Relaxed surfaces of BaMgLiTlP2MoO12 (P-3)

Miller indices refer to the conventional cell with roughly a = 5.0 Å, c = 22.2 Å. A slab's termination, or an adsorbate's site, needn't be the most stable one. Unless it was free, the lattice is the bulk crystal's, which may come from another functional.

A (0001) slab (2 Ba, 2 Li, 2 Mg, 2 Mo, 24 O, 4 P and 2 Tl atoms), relaxed in r2SCAN+rVV10:
38
Lattice="4.9832 0 0 -2.4916 4.3156 0 0 0 38.3142" pbc="T T F"
O 0 2.877 7.902
Mo 0 2.877 9.581
O 0.748 1.382 10.256
O -1.668 2.977 10.256
O 0.921 4.272 10.256
Tl 2.492 1.439 11.579
Li 0 0 11.668
O -0.699 1.585 12.901
O 1.469 2.918 12.901
O -0.77 4.128 12.901
P 0 2.877 13.419
O 0 2.877 14.932
Ba 2.492 1.439 15.46
O 0 0 15.978
P 0 0 17.487
O 3.501 0.064 18.001
O 0.797 1.252 18.001
O 3.177 3 18.001
Mg 0 2.877 19.033
Mg 2.492 1.439 19.281
O -0.685 1.316 20.313
O 1.695 3.064 20.313
O -1.009 4.251 20.313
P 0 0 20.827
O 0 0 22.336
Ba 0 2.877 22.854
O 2.492 1.439 23.382
P 2.492 1.439 24.895
O 3.262 0.187 25.414
O 1.023 1.397 25.414
O 3.19 2.731 25.414
Li 0 0 26.646
Tl 0 2.877 26.735
O 1.571 0.044 28.058
O 4.16 1.338 28.058
O 1.744 2.934 28.058
Mo 2.492 1.439 28.733
O 2.492 1.439 30.413

A (0001) slab (4 Ba, 4 Li, 4 Mg, 4 Mo, 48 O, 8 P and 4 Tl atoms), relaxed in r2SCAN+rVV10 with the first 40 atoms held:
76
Lattice="4.9832 0 0 -2.4916 4.3156 0 0 0 60.7322" pbc="T T F"
Mg 0 2.877 19.033
Mg 2.492 1.439 19.281
O -0.685 1.316 20.313
O 1.695 3.064 20.313
O -1.009 4.251 20.313
P 0 0 20.827
O 0 0 22.336
Ba 0 2.877 22.85
O 2.492 1.439 23.364
P 2.492 1.439 24.877
O 3.242 0.173 25.392
O 1.021 1.421 25.392
O 3.212 2.721 25.392
Li 0 0 26.482
Tl 0 2.877 26.766
O 1.544 0.09 28.005
O 4.133 1.292 28.005
O 1.798 2.933 28.005
Mo 2.492 1.439 28.714
O 0 2.877 30.318
O 2.492 1.439 30.414
Mo 0 2.877 32.018
O 0.694 1.382 32.727
O -1.641 3.024 32.727
O 0.948 4.225 32.727
Tl 2.492 1.439 33.967
Li 0 0 34.251
O -0.72 1.595 35.34
O 1.471 2.894 35.34
O -0.75 4.142 35.34
P 0 2.877 35.855
O 0 2.877 37.368
Ba 2.492 1.439 37.882
O 0 0 38.396
P 0 0 39.905
O 3.501 0.065 40.419
O 0.797 1.251 40.419
O 3.177 3 40.419
Mg 0 2.877 41.452
Mg 2.492 1.439 41.699
O 0 2.877 7.902
Mo 0 2.877 9.581
O 0.748 1.382 10.256
O -1.668 2.977 10.256
O 0.921 4.272 10.256
Tl 2.492 1.439 11.579
Li 0 0 11.668
O -0.699 1.585 12.901
O 1.469 2.918 12.901
O -0.77 4.128 12.901
P 0 2.877 13.419
O 0 2.877 14.932
Ba 2.492 1.439 15.46
O 0 0 15.978
P 0 0 17.487
O 3.501 0.064 18.001
O 0.797 1.252 18.001
O 3.177 3 18.001
O -0.685 1.316 42.731
O 1.695 3.064 42.731
O -1.009 4.251 42.731
P 0 0 43.245
O 0 0 44.754
Ba 0 2.877 45.272
O 2.492 1.439 45.8
P 2.492 1.439 47.313
O 3.262 0.187 47.832
O 1.023 1.397 47.832
O 3.19 2.731 47.832
Li 0 0 49.064
Tl 0 2.877 49.153
O 1.571 0.044 50.476
O 4.16 1.338 50.476
O 1.744 2.934 50.476
Mo 2.492 1.439 51.151
O 2.492 1.439 52.831
